Relaxed surfaces of BGa3As4 (Pmn21)

Miller indices refer to the conventional cell with roughly a = 7.7 Å, b = 6.6 Å, c = 6.3 Å. A slab's termination, or an adsorbate's site, needn't be the most stable one. Unless it was free, the lattice is the bulk crystal's, which may come from another functional.

A (010) slab (16 As, 4 B and 12 Ga atoms), relaxed in r2SCAN:
32
Lattice="6.335 0 0 0 7.6701 0 0 0 25.5386" pbc="T T F"
As 3.743 3.835 6.755
As 4.255 0 7.212
Ga 5.948 3.835 7.59
B 6.108 0 7.844
Ga 3.266 1.96 8.228
Ga 3.266 5.71 8.228
As 0.771 1.736 8.255
As 0.771 5.934 8.255
Ga 0.028 1.92 10.632
As 3.915 2.109 10.619
As 3.915 5.561 10.619
Ga 0.028 5.75 10.632
As 1.116 3.835 11.619
B 3.23 3.835 11.627
Ga 3.223 0 11.721
As 0.768 0 11.93
As 3.936 3.835 13.609
Ga 0.055 3.835 13.818
B 0.063 0 13.912
As 4.283 0 13.919
As 0.748 1.726 14.919
Ga 3.195 1.915 14.907
Ga 3.195 5.755 14.907
As 0.748 5.944 14.919
Ga 0.099 1.875 17.31
As 3.939 2.099 17.283
As 3.939 5.571 17.283
Ga 0.099 5.795 17.31
B 2.94 3.835 17.695
Ga 2.781 0 17.949
As 1.088 3.835 18.327
As 0.575 0 18.783

A (100) slab (16 As, 4 B and 12 Ga atoms), relaxed in r2SCAN with the first 16 atoms held:
32
Lattice="6.335 0 0 0 6.6304 0 0 0 27.5587" pbc="T T F"
B 0.004 1.137 10.805
As 4.226 1.179 10.805
Ga 3.165 5.61 10.805
As 0.709 5.799 10.805
As 0.71 2.129 12.526
Ga 3.157 2.168 12.739
Ga 6.325 4.462 12.706
As 3.878 4.502 12.919
As 3.876 0.831 14.64
Ga 6.332 1.021 14.64
As 1.058 5.451 14.64
B 3.172 5.493 14.64
As 3.878 4.502 16.362
Ga 3.157 2.168 16.541
Ga 6.325 4.462 16.574
As 0.71 2.129 16.754
As 3.803 0.87 6.758
As 1.12 5.398 6.797
Ga 6.124 0.671 7.392
B 2.976 5.807 7.462
As 3.891 4.486 8.699
Ga 3.166 2.123 8.798
Ga 0.028 4.504 8.815
As 0.724 2.147 9.107
B 0.013 1.17 18.485
As 4.229 1.158 18.504
Ga 3.177 5.585 18.502
As 0.721 5.822 18.511
Ga 2.961 2.575 19.984
Ga 6.034 4.216 20.005
As 0.651 2.016 20.306
As 3.804 4.678 20.713

A (110) slab (24 As, 6 B and 18 Ga atoms), relaxed in r2SCAN:
48
Lattice="6.335 0 0 0 10.1387 0 0 0 28.2641" pbc="T T F"
As 1.139 2.179 6.795
As 3.83 0.076 7.259
B 2.977 1.883 7.542
Ga 6.151 0.47 7.787
As 0.601 5.893 7.908
As 3.946 3.429 8.425
Ga 0.113 3.568 8.573
Ga 2.822 5.562 8.618
Ga 3.199 9.466 9.544
As 0.746 9.543 9.753
Ga 0.046 7.178 9.903
As 3.915 7.137 10.13
As 0.751 2.668 10.842
Ga 3.201 2.871 10.76
B 0.047 0.718 11.243
As 4.265 0.748 11.241
As 1.082 6.473 11.993
B 3.195 6.493 12.022
As 3.919 4.547 12.395
Ga 0.036 4.344 12.489
As 0.744 0.085 13.121
Ga 3.187 10.096 13.264
As 3.91 7.785 13.504
Ga 0.028 7.908 13.655
Ga 3.196 3.666 14.609
As 0.742 3.789 14.76
Ga 0.02 1.478 15
As 3.911 1.35 15.143
Ga 3.203 7.229 15.775
As 0.751 7.027 15.869
B 0.027 5.081 16.242
As 4.249 5.101 16.271
As 1.097 0.687 17.023
B 3.214 0.717 17.022
As 3.918 8.905 17.422
Ga 0.034 8.702 17.504
As 0.747 4.437 18.134
Ga 3.214 4.395 18.361
As 3.914 2.031 18.511
Ga 0.031 2.108 18.72
Ga 5.99 6.012 19.646
Ga 3.28 8.006 19.691
As 0.779 8.145 19.839
As 3.769 5.681 20.356
Ga 2.983 0.965 20.477
B 6.145 9.691 20.722
As 0.662 1.359 21.005
As 4.307 9.395 21.47

A (120) slab (32 As, 8 B and 24 Ga atoms), relaxed in r2SCAN:
64
Lattice="6.335 0 0 0 16.7118 0 0 0 26.1083" pbc="T T F"
As 3.831 1.176 6.759
As 0.677 3.692 7.197
Ga 6.037 1.521 7.596
Ga 2.917 3.117 7.787
As 3.828 8.047 7.821
As 1.15 10.192 8.011
Ga 6.147 8.265 8.445
As 4.275 14.519 8.65
B 2.993 9.689 8.65
Ga 3.269 0.003 8.859
As 0.783 16.506 8.991
B 6.126 14.758 9.278
Ga 0.056 4.383 9.47
As 3.932 4.274 9.677
Ga 3.213 6.661 9.792
As 0.76 6.677 10.014
As 3.897 10.893 9.996
Ga 0.035 10.939 10.084
Ga 3.199 13.217 10.379
As 0.738 13.328 10.366
As 3.92 1.09 11
Ga 0.036 0.93 11.092
As 1.106 3.092 11.248
B 3.222 3.072 11.272
B 0.052 7.479 11.835
As 4.27 7.514 11.832
As 0.758 9.464 12.007
Ga 3.205 9.681 12.034
As 3.914 13.909 12.647
Ga 0.02 14.088 12.606
Ga 3.22 16.286 12.837
As 0.766 16.37 13.028
As 3.933 3.862 13.08
Ga 0.053 3.946 13.271
Ga 3.188 6.144 13.502
As 0.746 6.323 13.462
Ga 0.037 10.551 14.075
As 3.925 10.768 14.101
As 1.103 12.718 14.276
B 3.22 12.753 14.273
B 0.055 0.449 14.836
As 4.274 0.428 14.86
Ga 3.204 2.59 15.017
As 0.752 2.43 15.108
As 3.905 6.904 15.742
Ga 0.032 7.015 15.73
Ga 3.203 9.293 16.024
As 0.73 9.339 16.112
As 3.928 13.555 16.094
Ga 0.045 13.571 16.317
As 0.764 15.958 16.431
Ga 3.224 15.849 16.638
B 2.958 5.474 16.83
As 3.95 3.726 17.118
Ga 0.102 3.517 17.249
As 1.108 5.713 17.459
B 6.16 10.543 17.458
Ga 2.979 11.967 17.663
As 4.318 10.041 18.097
Ga 6.085 0.404 18.322
As 0.661 12.185 18.287
Ga 2.87 2 18.512
As 3.845 16.54 18.911
As 0.663 2.344 19.349
